Relaxed structures from a DFT study of interstitial H in amorphous In-Zn oxide (In:Zn = 5:1)

They can include metastable forms and reference structures, such as a clean host or a free molecule. Learned potentials proposed many of the starting structures, and made any amorphous part.

A periodic cell (HIn60O102Zn12, charge +1), relaxed in r2SCAN:
175
Lattice="13.2524 0 0 0 13.2524 0 0 0 13.2524" pbc="T T T"
O 12.299 5.487 0.015
O 4.341 2.269 0.067
In 7.519 6.418 0.295
Zn 4.328 11.64 0.404
O 6.399 4.682 0.506
O 4.869 9.759 0.575
In 10.141 11.561 0.649
O 11.432 2.919 0.711
O 6.071 12.675 0.747
O 8.865 0.052 0.826
O 1.796 4.224 0.908
Zn 9.788 4.365 1.11
O 8.419 10.576 1.309
O 7.211 8.199 1.404
O 1.312 9.248 1.446
O 3.145 12.866 1.381
In 4.831 1.007 1.699
In 10.235 1.429 1.655
O 11.683 10.291 1.708
In 13.125 12.083 1.735
In 1.683 2.296 1.78
In 2.413 6.062 1.84
In 12.717 4.616 1.852
O 10.713 7.67 1.916
In 12.753 8.323 2.029
O 11.188 12.836 1.997
O 8.423 5.679 2.093
O 8.875 2.956 2.2
Zn 8.952 8.887 2.166
In 7.029 4.047 2.405
In 7.182 11.951 2.447
O 3.77 7.766 2.493
O 0.683 0.619 2.559
O 0.429 6.412 2.559
Zn 5.663 8.621 2.561
H 11.297 10.412 2.644
O 6.041 2.272 2.933
O 10.904 4.759 2.888
O 3.278 1.838 3.043
O 0.411 3.32 3.169
In 2.188 9.404 3.323
O 0.92 11.359 3.356
In 2.541 12.833 3.411
In 9.902 6.527 3.515
O 5.519 12.927 3.511
O 6.503 10.207 3.573
O 10.956 1.637 3.739
O 3.02 5.059 3.66
O 8.35 13.036 3.736
O 3.465 10.94 3.829
O 5.806 4.725 3.992
O 9.041 8.416 4.058
O 0.012 8.914 4.057
O 10.837 10.734 4.128
In 4.358 3.219 4.182
In 9.827 3.382 4.188
In 13.046 1.465 4.278
In 4.196 6.803 4.326
O 6.216 7.45 4.251
In 10.321 12.825 4.305
Zn 1.213 4.503 4.478
In 6.839 1.022 4.639
Zn 7.307 8.917 4.931
In 12.834 10.903 4.898
In 5.195 11.248 4.924
O 8.88 5.357 4.973
O 2.551 8.135 5.086
O 1.825 0.63 5.177
O 11.289 7.133 5.235
O 8.342 2.363 5.315
O 12.302 12.99 5.299
In 6.879 5.7 5.495
In 0.215 7.511 5.55
In 10.404 9.161 5.584
O 0.33 2.928 5.719
O 5.147 1.762 5.786
O 1.077 5.694 5.966
O 10.719 3.878 6.092
O 3.401 3.759 6.184
O 5.194 9.414 6.218
O 1.223 10.55 6.24
O 6.447 12.573 6.195
O 4.806 6.164 6.253
O 9.697 12.849 6.339
O 8.499 9.683 6.496
O 3.797 11.749 6.547
In 2.05 2.267 6.667
In 10.102 5.843 6.686
In 3.099 9.575 6.672
In 1.847 12.489 6.723
O 11.7 10.493 6.763
In 8.16 11.717 6.95
In 2.866 5.899 6.984
O 7.555 6.955 7.118
In 9.1 2.756 7.213
O 6.889 4.177 7.15
In 5.123 3.213 7.32
In 12.299 3.328 7.329
In 11.501 12.864 7.368
In 4.88 0.072 7.498
In 5.544 7.788 7.524
O 0.241 8.149 7.608
O 10.48 7.633 7.726
O 2.778 0.77 7.911
O 11.14 1.709 7.88
O 3.33 7.798 7.9
In 0.081 10.248 8.127
O 0.242 12.594 8.092
In 8.622 8.418 8.336
O 0.799 2.727 8.433
O 9.391 4.633 8.376
O 12.446 5.097 8.441
O 8.612 1.626 8.811
O 5.38 1.764 8.786
O 2.889 4.878 8.761
O 2.233 10.143 8.75
In 7.346 5.306 8.904
In 12.225 7.128 8.903
O 7.777 11.795 8.938
O 6.642 8.973 9.003
O 5.577 6.364 9.161
O 4.71 12.343 9.422
O 10.977 12.49 9.407
In 1.152 0.965 9.539
In 0.983 4.606 9.464
In 2.289 8.247 9.716
Zn 7.142 2.126 9.81
In 10.427 1.396 9.943
O 8.594 6.684 9.91
In 6.207 10.882 9.892
O 9.468 9.504 9.994
Zn 4.102 5.566 10.134
O 0.838 6.787 10.128
O 12.683 10.058 10.114
In 9.305 11.622 10.382
O 7.101 3.946 10.54
In 9.957 5.13 10.529
Zn 5.594 7.96 10.457
In 3.043 11.156 10.477
In 4.432 0.814 10.713
O 2.69 1.87 10.676
O 1.369 12.474 10.652
O 12.515 1.074 10.814
O 11.293 6.891 10.788
O 10.87 3.309 10.859
O 3.763 7.354 10.924
O 4.743 9.852 10.908
In 12.551 12.112 10.956
Zn 8.519 8.109 11.155
O 9.156 0.287 11.256
In 11.22 9.158 11.289
O 6.306 1.401 11.479
O 0.756 4.207 11.471
O 4.098 4.385 11.556
O 2.095 9.527 11.597
O 7.415 11.192 11.719
O 6.78 7.845 12.033
O 10.85 11.209 11.985
O 3.679 12.508 12.016
In 12.512 2.769 12.143
In 5.806 3.469 12.204
In 0.56 6.429 12.195
In 2.579 3.239 12.325
In 7.512 0.013 12.505
Zn 1.882 13.178 12.638
O 9.339 5.473 12.709
In 3.574 8.507 12.706
O 9.628 8.572 12.656
O 12.649 8.302 12.818
Zn 0.735 9.847 12.922
O 0.349 11.804 13.006
O 1.119 1.731 13.063
In 6.919 9.694 13.145
O 2.304 6.913 13.22
In 10.821 6.946 13.17

A periodic cell (HIn60O102Zn12, charge +1), relaxed in HSE06:
175
Lattice="13.2524 0 0 0 13.2524 0 0 0 13.2524" pbc="T T T"
O 12.329 5.512 0.033
O 4.357 2.256 0.055
In 7.534 6.41 0.293
Zn 4.344 11.649 0.408
O 6.442 4.66 0.483
O 4.877 9.755 0.536
In 10.143 11.585 0.647
O 11.437 2.929 0.705
O 8.913 0.089 0.771
O 6.095 12.68 0.76
O 1.849 4.229 0.916
Zn 9.793 4.373 1.118
O 8.417 10.597 1.299
O 7.224 8.195 1.389
O 3.18 12.872 1.413
O 1.274 9.253 1.485
In 4.835 1.011 1.697
In 10.25 1.443 1.657
O 11.664 10.304 1.71
In 13.118 12.1 1.74
In 1.685 2.317 1.791
In 2.425 6.072 1.842
In 12.71 4.641 1.869
O 10.731 7.654 1.912
O 11.197 12.855 1.983
O 8.422 5.676 2.091
In 12.743 8.328 2.069
Zn 8.976 8.891 2.127
O 8.895 2.962 2.219
In 7.041 4.03 2.388
O 3.771 7.772 2.498
In 7.168 11.93 2.468
O 0.691 0.635 2.568
O 0.443 6.415 2.556
Zn 5.68 8.587 2.561
H 11.293 10.438 2.641
O 6.06 2.254 2.901
O 10.904 4.771 2.904
O 3.287 1.868 3.037
O 0.41 3.341 3.166
In 2.172 9.437 3.337
O 0.898 11.378 3.362
In 2.529 12.848 3.41
In 9.887 6.531 3.513
O 5.543 12.912 3.527
O 6.483 10.2 3.584
O 10.964 1.643 3.741
O 3.05 5.086 3.665
O 8.36 13.033 3.716
O 3.441 10.97 3.846
O 5.859 4.673 3.997
O 9.048 8.429 4.027
O 13.247 8.92 4.087
O 10.845 10.762 4.128
In 4.38 3.224 4.172
In 9.834 3.385 4.198
In 13.049 1.473 4.28
In 4.156 6.862 4.349
O 6.196 7.441 4.255
In 10.319 12.839 4.316
Zn 1.237 4.532 4.462
In 6.855 1.022 4.615
Zn 7.316 8.905 4.913
In 12.83 10.918 4.91
In 5.178 11.245 4.931
O 8.874 5.369 4.976
O 2.548 8.19 5.075
O 1.826 0.627 5.18
O 11.264 7.164 5.247
O 8.371 2.344 5.329
O 12.294 13.005 5.304
In 6.862 5.704 5.489
In 10.398 9.188 5.548
In 0.185 7.526 5.58
O 5.172 1.767 5.724
O 0.34 2.926 5.721
O 1.108 5.736 5.943
O 10.726 3.892 6.098
O 3.421 3.734 6.212
O 4.783 6.182 6.237
O 5.165 9.414 6.235
O 6.435 12.555 6.212
O 1.217 10.559 6.257
O 9.704 12.808 6.344
O 8.515 9.679 6.491
O 3.785 11.743 6.562
In 2.051 2.264 6.669
In 10.075 5.843 6.682
In 3.085 9.574 6.691
O 11.706 10.475 6.748
In 1.841 12.492 6.72
In 2.875 5.874 7
In 8.151 11.705 6.951
O 6.867 4.203 7.145
O 7.535 6.969 7.101
In 9.125 2.76 7.216
In 5.167 3.154 7.276
In 12.309 3.326 7.323
In 11.5 12.878 7.371
In 4.874 0.027 7.524
In 5.535 7.785 7.522
O 0.205 8.148 7.623
O 10.462 7.578 7.764
O 2.772 0.764 7.901
O 11.145 1.719 7.878
O 3.315 7.79 7.896
In 0.069 10.245 8.128
O 0.236 12.598 8.078
In 8.619 8.405 8.329
O 0.802 2.718 8.437
O 9.374 4.63 8.369
O 12.467 5.082 8.442
O 5.384 1.724 8.749
O 8.625 1.65 8.81
O 2.844 4.908 8.784
O 2.213 10.117 8.768
In 7.331 5.29 8.908
In 12.216 7.103 8.91
O 7.772 11.757 8.932
O 6.646 8.962 8.998
O 5.573 6.36 9.151
O 4.708 12.327 9.444
O 10.972 12.506 9.403
In 1.158 0.959 9.535
In 0.967 4.593 9.488
In 2.292 8.227 9.717
Zn 7.131 2.096 9.805
In 10.42 1.398 9.945
O 8.575 6.653 9.918
In 6.206 10.861 9.898
O 9.469 9.498 9.986
Zn 4.1 5.556 10.135
O 12.652 10.089 10.102
O 0.829 6.791 10.15
In 9.304 11.617 10.364
O 7.055 3.922 10.519
In 9.957 5.131 10.525
Zn 5.608 7.941 10.454
In 3.026 11.14 10.482
O 1.352 12.469 10.641
In 4.43 0.783 10.737
O 2.692 1.829 10.698
O 12.511 1.077 10.823
O 11.275 6.885 10.779
O 10.858 3.311 10.863
O 3.765 7.35 10.922
O 4.725 9.839 10.874
In 12.538 12.12 10.95
Zn 8.538 8.095 11.148
O 9.121 0.274 11.212
In 11.22 9.173 11.287
O 6.296 1.373 11.477
O 0.753 4.19 11.483
O 4.092 4.363 11.55
O 2.094 9.521 11.608
O 7.399 11.181 11.718
O 6.799 7.843 12.035
O 10.842 11.223 11.982
O 3.654 12.487 12.021
In 12.508 2.769 12.143
In 5.797 3.459 12.196
In 0.579 6.45 12.212
In 2.586 3.227 12.334
In 7.519 0 12.503
O 9.649 8.567 12.648
Zn 1.861 13.188 12.616
O 9.358 5.492 12.716
In 3.588 8.512 12.677
O 12.646 8.309 12.792
Zn 0.736 9.846 12.945
O 0.347 11.812 13.021
O 1.126 1.745 13.081
In 6.925 9.688 13.141
O 2.312 6.941 13.233
In 10.847 6.954 13.156

A periodic cell (In60O102Zn12), relaxed in r2SCAN:
174
Lattice="13.2524 0 0 0 13.2524 0 0 0 13.2524" pbc="T T T"
O 12.246 5.416 0.021
O 4.348 2.295 0.124
In 7.536 6.426 0.327
Zn 4.34 11.664 0.425
O 6.411 4.69 0.546
O 4.847 9.783 0.598
O 11.409 2.858 0.732
In 10.28 11.375 0.746
O 6.106 12.688 0.786
O 8.952 13.189 0.823
O 1.766 4.192 0.956
Zn 9.815 4.322 1.106
O 1.571 9.186 1.336
O 12.071 10.28 1.268
O 8.452 10.542 1.359
O 3.196 12.889 1.437
O 7.215 8.195 1.454
In 4.858 1.018 1.744
In 10.23 1.352 1.691
In 13.143 12.085 1.737
In 1.702 2.271 1.814
In 12.734 4.61 1.872
In 2.385 6.02 1.887
O 10.717 7.731 1.967
In 12.784 8.41 2.001
O 8.452 5.673 2.118
O 11.187 12.752 2.128
O 8.884 2.931 2.208
Zn 8.927 8.901 2.3
In 7.054 4.058 2.444
O 0.398 6.449 2.543
O 3.795 7.728 2.491
In 7.231 11.956 2.472
O 0.698 0.605 2.587
Zn 5.691 8.613 2.623
O 10.916 4.749 2.901
O 6.06 2.289 2.983
O 3.297 1.851 3.089
O 0.414 3.312 3.199
In 2.241 9.395 3.325
O 0.97 11.324 3.34
In 2.562 12.811 3.44
In 9.936 6.524 3.537
O 6.544 10.212 3.62
O 5.558 12.933 3.553
O 3.018 5.048 3.694
O 8.384 13.079 3.739
O 10.961 1.624 3.763
O 3.51 10.925 3.863
O 5.811 4.749 4.029
O 0.107 8.903 4.016
In 4.384 3.22 4.227
In 9.844 3.369 4.197
O 9.02 8.364 4.158
O 10.83 10.668 4.205
In 13.04 1.448 4.292
O 6.21 7.461 4.293
In 10.35 12.751 4.305
In 4.211 6.774 4.353
Zn 1.23 4.459 4.532
In 6.865 1.027 4.68
In 12.839 10.868 4.866
O 8.89 5.362 5.002
Zn 7.293 8.917 5.026
In 5.229 11.255 4.965
O 2.598 8.121 5.113
O 1.847 0.618 5.19
O 11.331 7.122 5.238
O 8.336 2.405 5.339
O 12.332 12.959 5.297
In 6.89 5.714 5.545
In 0.237 7.494 5.52
O 0.34 2.909 5.736
In 10.412 9.151 5.651
O 5.171 1.783 5.846
O 1.105 5.69 5.99
O 10.742 3.881 6.102
O 3.404 3.773 6.207
O 1.244 10.545 6.235
O 6.475 12.59 6.233
O 4.814 6.182 6.31
O 5.226 9.422 6.277
O 9.715 12.87 6.343
O 8.5 9.701 6.551
O 3.822 11.756 6.578
In 2.071 2.256 6.664
In 10.127 5.846 6.698
In 3.116 9.573 6.711
In 1.865 12.48 6.739
O 11.729 10.518 6.807
In 2.873 5.942 7.039
In 8.193 11.738 6.992
In 9.11 2.787 7.231
O 6.877 4.208 7.208
O 7.542 6.972 7.163
In 12.316 3.326 7.348
In 5.104 3.254 7.386
In 11.523 12.845 7.368
In 4.899 0.103 7.522
In 5.548 7.804 7.617
O 0.236 8.152 7.562
O 10.487 7.659 7.707
O 2.8 0.781 7.921
O 11.158 1.709 7.885
O 3.341 7.821 7.983
In 0.11 10.242 8.136
O 0.263 12.624 8.09
O 0.835 2.749 8.435
O 9.399 4.657 8.388
O 12.479 5.101 8.44
In 8.632 8.425 8.372
O 8.62 1.649 8.818
O 5.395 1.799 8.835
O 2.953 4.891 8.804
O 2.232 10.15 8.78
In 12.262 7.137 8.887
In 7.34 5.334 8.965
O 7.81 11.825 8.976
O 6.676 8.983 9.067
O 5.581 6.415 9.274
O 4.732 12.392 9.438
O 10.993 12.505 9.416
In 1.167 0.985 9.534
In 1.026 4.622 9.466
In 10.443 1.401 9.942
Zn 7.174 2.132 9.862
O 8.624 6.697 9.94
In 2.343 8.302 9.852
In 6.226 10.914 9.898
O 9.501 9.511 10.008
O 0.882 6.795 10.114
O 12.708 10.062 10.124
Zn 4.079 5.656 10.244
In 9.334 11.627 10.425
In 3.049 11.179 10.518
O 7.126 3.957 10.588
In 9.984 5.15 10.552
Zn 5.541 8.036 10.587
O 1.389 12.49 10.612
In 4.459 0.842 10.733
O 2.691 1.863 10.723
O 12.535 1.097 10.812
O 11.341 6.878 10.765
O 4.725 9.902 10.832
O 10.875 3.317 10.868
In 12.569 12.132 10.967
O 3.749 7.413 11.119
O 9.144 0.319 11.241
Zn 8.536 8.142 11.175
In 11.256 9.15 11.298
O 6.332 1.407 11.533
O 0.756 4.208 11.47
O 4.109 4.363 11.567
O 2.042 9.593 11.686
O 7.416 11.181 11.753
O 10.86 11.218 11.976
O 3.693 12.55 12.045
O 6.829 7.866 12.073
In 12.505 2.772 12.168
In 5.819 3.473 12.246
In 0.504 6.382 12.174
In 2.579 3.257 12.361
In 7.56 13.245 12.543
Zn 1.893 13.244 12.587
O 9.353 5.486 12.736
O 9.683 8.58 12.661
O 12.683 8.207 12.802
In 3.293 8.539 13.038
Zn 0.579 9.954 12.988
O 0.399 11.957 12.976
O 1.12 1.762 13.085
O 2.251 6.753 13.235
In 10.83 6.955 13.242
In 6.904 9.697 13.197

A periodic cell (HIn60O102Zn12, charge -1), relaxed in r2SCAN:
175
Lattice="13.2524 0 0 0 13.2524 0 0 0 13.2524" pbc="T T T"
O 4.333 2.291 0.082
In 10.803 6.958 0.061
In 6.799 9.674 0.07
O 4.709 9.88 0.222
In 7.486 6.477 0.327
Zn 4.249 11.71 0.358
O 6.401 4.704 0.496
In 10.078 11.434 0.633
O 11.373 2.821 0.661
O 1.782 4.088 0.842
O 6.018 12.692 0.767
O 8.784 13.209 0.786
Zn 9.739 4.32 1.052
O 1.575 9.317 1.238
O 3.07 12.961 1.299
O 6.867 8.108 1.432
O 8.357 10.504 1.418
O 11.724 10.19 1.508
In 10.123 1.365 1.635
In 4.817 1.041 1.718
In 1.668 2.191 1.729
In 12.982 11.977 1.736
In 12.656 4.515 1.788
In 2.383 5.866 1.806
In 13.07 8.217 1.844
O 11.033 7.598 2.04
O 11.065 12.769 2.013
O 8.787 2.943 2.137
O 8.427 5.746 2.109
O 3.547 7.593 2.31
In 7.012 4.136 2.417
In 7.28 12.042 2.449
O 0.589 0.558 2.496
O 0.426 6.231 2.544
O 10.83 4.666 2.778
Zn 10.382 9.469 2.752
O 3.251 1.821 3.045
O 5.97 2.398 2.969
O 0.41 3.269 3.112
Zn 7.471 8.637 3.1
In 2.365 9.353 3.26
O 0.885 11.298 3.314
In 2.439 12.816 3.325
In 9.966 6.485 3.516
O 5.574 13.006 3.471
O 8.388 0.039 3.645
O 3.044 5.003 3.639
O 3.54 11.023 3.641
O 10.932 1.658 3.686
O 0.347 8.769 3.854
O 5.773 4.918 3.954
O 9.254 8.452 4.031
O 6.85 10.428 3.95
In 4.464 6.907 4.102
In 13.012 1.459 4.23
In 4.316 3.306 4.158
In 9.776 3.369 4.155
O 10.733 10.787 4.228
In 10.306 12.88 4.297
Zn 1.179 4.549 4.383
O 6.473 7.573 4.479
In 6.795 1.12 4.642
In 12.806 10.782 4.852
In 5.184 11.37 4.854
O 8.845 5.324 4.963
O 3.031 8.299 5.022
O 1.774 0.631 5.105
O 11.392 6.457 5.149
O 12.291 12.961 5.243
O 8.251 2.459 5.318
H 11.944 8.879 5.333
In 13.216 7.42 5.429
Zn 6.989 9.125 5.55
In 6.892 5.7 5.594
O 0.292 2.949 5.662
O 5.098 1.856 5.811
O 1.143 5.793 5.839
In 10.316 9.31 5.856
O 10.656 3.713 6.088
O 3.346 3.817 6.131
O 4.85 6.275 6.205
O 1.196 10.546 6.186
O 6.421 12.689 6.191
O 9.656 12.98 6.327
O 3.765 11.774 6.445
O 5.341 9.572 6.546
In 2.034 2.277 6.558
In 10.128 5.734 6.664
In 3.141 9.61 6.713
O 8.473 9.793 6.697
In 1.794 12.494 6.651
In 2.901 6.011 6.85
O 11.657 10.735 6.932
In 8.127 11.884 7.007
In 9.087 2.71 7.209
O 6.798 4.211 7.235
O 7.541 6.954 7.229
In 12.291 3.293 7.303
In 4.979 3.325 7.392
In 11.496 12.87 7.361
In 4.832 0.146 7.455
O 0.162 8.172 7.46
O 10.482 7.661 7.569
In 5.525 7.772 7.709
O 2.768 0.789 7.815
O 11.142 1.697 7.927
O 3.342 7.818 7.945
In 0.08 10.23 8.117
O 0.259 12.701 8.067
O 0.83 2.741 8.358
O 9.392 4.622 8.371
O 12.51 5.085 8.356
In 8.67 8.345 8.422
O 3.027 4.894 8.641
O 2.152 10.16 8.695
O 8.561 1.583 8.789
O 5.335 1.83 8.791
In 12.307 7.112 8.809
In 7.362 5.316 8.975
O 7.73 11.827 8.978
O 6.77 8.891 9.167
In 1.101 4.614 9.348
O 5.587 6.374 9.31
O 4.7 12.399 9.36
O 10.919 12.503 9.412
In 1.109 0.968 9.475
Zn 7.11 2.138 9.8
In 6.142 10.833 9.81
In 10.373 1.374 9.949
In 2.508 8.321 9.858
O 8.674 6.678 9.975
O 0.97 6.793 9.992
O 9.534 9.494 10.002
O 12.695 10.081 10.134
Zn 4.045 5.617 10.195
O 4.485 9.716 10.238
In 2.985 11.204 10.415
In 9.266 11.594 10.396
In 4.404 0.853 10.642
O 2.642 1.882 10.597
O 7.142 3.934 10.582
In 10.008 5.15 10.578
Zn 5.528 7.977 10.644
O 1.314 12.491 10.629
O 11.452 6.848 10.712
O 12.475 1.08 10.769
O 10.822 3.292 10.859
In 12.492 12.136 10.938
O 9.078 0.27 11.249
O 3.773 7.305 11.221
Zn 8.509 8.186 11.182
O 0.722 4.189 11.349
In 11.26 9.129 11.287
O 6.269 1.4 11.465
O 4.092 4.271 11.46
O 2.117 9.563 11.615
O 7.275 11.113 11.714
O 3.653 12.552 11.93
In 0.395 6.363 11.998
O 10.799 11.203 11.955
In 12.49 2.749 12.106
O 6.84 7.902 12.063
In 5.806 3.46 12.22
In 2.545 3.205 12.272
In 7.415 13.19 12.466
O 9.715 8.556 12.648
Zn 1.833 13.16 12.607
O 9.333 5.508 12.733
O 12.692 8.258 12.787
Zn 0.652 9.937 12.793
O 1.072 1.709 12.991
O 0.274 11.853 12.982
In 3.237 8.436 13.135
O 12.21 5.415 13.206
O 2.001 6.769 13.226

A periodic cell (HIn60O102Zn12, charge -1), relaxed in HSE06:
175
Lattice="13.2524 0 0 0 13.2524 0 0 0 13.2524" pbc="T T T"
O 4.35 2.248 0.014
In 3.219 8.383 0.006
O 12.222 5.492 0.054
In 10.816 7.04 0.121
In 6.76 9.678 0.067
O 1.682 6.886 0.208
In 7.502 6.498 0.343
O 4.69 9.869 0.251
Zn 4.243 11.709 0.375
O 6.472 4.691 0.466
In 10.014 11.5 0.633
O 8.826 0.062 0.704
O 11.417 2.83 0.657
O 1.906 4.005 0.782
O 6.006 12.734 0.751
Zn 9.731 4.383 1.076
O 1.636 9.333 1.327
O 8.231 10.632 1.317
O 3.044 12.987 1.279
O 6.974 8.144 1.435
O 11.602 10.313 1.381
In 10.128 1.415 1.645
In 4.812 1.06 1.679
In 1.664 2.145 1.693
In 12.63 4.423 1.791
In 2.542 5.677 1.754
In 0.148 7.828 1.784
In 12.905 11.972 1.752
O 8.472 5.771 2.112
O 3.779 7.301 2.057
O 11.281 7.56 2.083
O 11.026 12.83 2.059
O 8.812 2.983 2.157
In 7.032 4.158 2.405
In 7.233 12.063 2.444
O 0.564 0.535 2.496
O 0.593 5.938 2.664
O 10.849 4.673 2.813
Zn 10.673 9.422 2.778
O 5.979 2.414 2.889
O 3.254 1.814 3.012
O 0.44 3.205 3.081
Zn 7.55 8.681 3.113
In 2.401 12.903 3.305
In 2.201 9.581 3.37
O 0.794 11.311 3.372
O 5.588 13.036 3.446
In 10.031 6.503 3.522
O 8.383 0.044 3.609
O 3.494 11.168 3.633
O 10.931 1.698 3.706
O 3.117 4.943 3.67
O 0.376 8.594 3.78
O 5.837 4.91 3.957
In 4.501 6.956 4.023
O 9.365 8.477 3.954
O 6.808 10.456 3.973
In 4.358 3.295 4.137
In 13.009 1.49 4.234
In 9.78 3.398 4.177
O 10.765 10.818 4.238
Zn 1.182 4.659 4.282
In 10.295 12.908 4.281
O 6.504 7.604 4.455
In 6.827 1.149 4.576
In 5.155 11.443 4.82
O 3.181 8.467 4.859
O 8.861 5.378 4.978
In 12.758 10.898 4.966
O 1.757 0.648 5.115
O 11.404 6.491 5.185
O 8.266 2.467 5.313
H 11.989 8.951 5.291
O 12.266 13.025 5.269
In 13.224 7.431 5.468
O 5.146 1.896 5.649
In 6.895 5.751 5.585
Zn 6.906 9.155 5.564
O 0.297 2.972 5.667
O 1.223 5.85 5.817
In 10.327 9.31 5.839
O 10.643 3.74 6.107
O 3.413 3.781 6.245
O 4.839 6.34 6.152
O 1.224 10.531 6.173
O 6.388 12.702 6.193
O 9.652 12.905 6.305
O 3.767 11.736 6.451
In 2.024 2.3 6.576
In 1.812 12.493 6.632
In 10.132 5.756 6.675
In 3.165 9.578 6.723
O 5.341 9.559 6.657
O 8.475 9.776 6.663
In 2.955 5.919 6.88
O 11.681 10.754 6.942
In 8.095 11.861 6.972
In 9.042 2.803 7.211
O 6.832 4.231 7.232
In 5.12 3.177 7.298
In 12.286 3.285 7.289
O 7.493 6.954 7.265
In 11.477 12.892 7.37
In 4.825 0.022 7.528
O 0.102 8.197 7.477
O 10.452 7.683 7.562
O 2.788 0.776 7.776
In 5.501 7.757 7.76
O 11.15 1.701 7.923
O 3.309 7.799 7.939
O 0.272 12.695 8.034
In 0.087 10.242 8.146
O 12.49 5.097 8.321
O 0.814 2.724 8.374
O 9.381 4.663 8.374
In 8.649 8.355 8.416
O 5.372 1.725 8.731
O 2.911 4.965 8.722
O 2.135 10.124 8.726
O 8.572 1.627 8.751
In 12.28 7.119 8.816
O 7.688 11.765 8.932
In 7.339 5.33 8.995
O 6.775 8.851 9.22
In 1.019 4.617 9.362
O 5.544 6.369 9.354
O 4.676 12.328 9.413
O 10.905 12.52 9.398
In 1.11 0.932 9.457
Zn 7.119 2.088 9.807
In 6.123 10.769 9.827
In 10.357 1.384 9.923
In 2.505 8.292 9.899
O 8.661 6.666 9.988
O 0.928 6.815 10.017
O 9.516 9.499 9.999
O 12.645 10.108 10.134
Zn 3.995 5.598 10.223
O 4.449 9.644 10.227
In 9.239 11.607 10.344
O 7.089 3.908 10.548
In 2.942 11.141 10.467
O 2.668 1.826 10.559
In 10.008 5.171 10.609
O 1.283 12.467 10.623
In 4.408 0.784 10.683
O 11.452 6.82 10.707
Zn 5.462 7.931 10.72
O 12.457 1.07 10.757
O 10.8 3.296 10.867
In 12.462 12.139 10.953
O 8.996 0.279 11.149
Zn 8.477 8.19 11.173
O 3.688 7.259 11.346
In 11.221 9.187 11.316
O 6.253 1.377 11.449
O 0.682 4.183 11.361
O 4.077 4.279 11.508
O 2.105 9.525 11.68
O 7.22 11.117 11.69
O 10.737 11.259 11.933
O 3.619 12.504 11.935
In 0.317 6.381 11.975
In 12.479 2.72 12.079
O 6.82 7.894 12.087
In 2.552 3.134 12.214
In 5.802 3.46 12.207
In 7.409 13.178 12.449
O 9.692 8.56 12.641
Zn 1.805 13.116 12.629
O 9.369 5.565 12.753
O 12.648 8.293 12.762
Zn 0.633 9.916 12.869
O 1.057 1.691 12.964
O 0.258 11.841 13.013
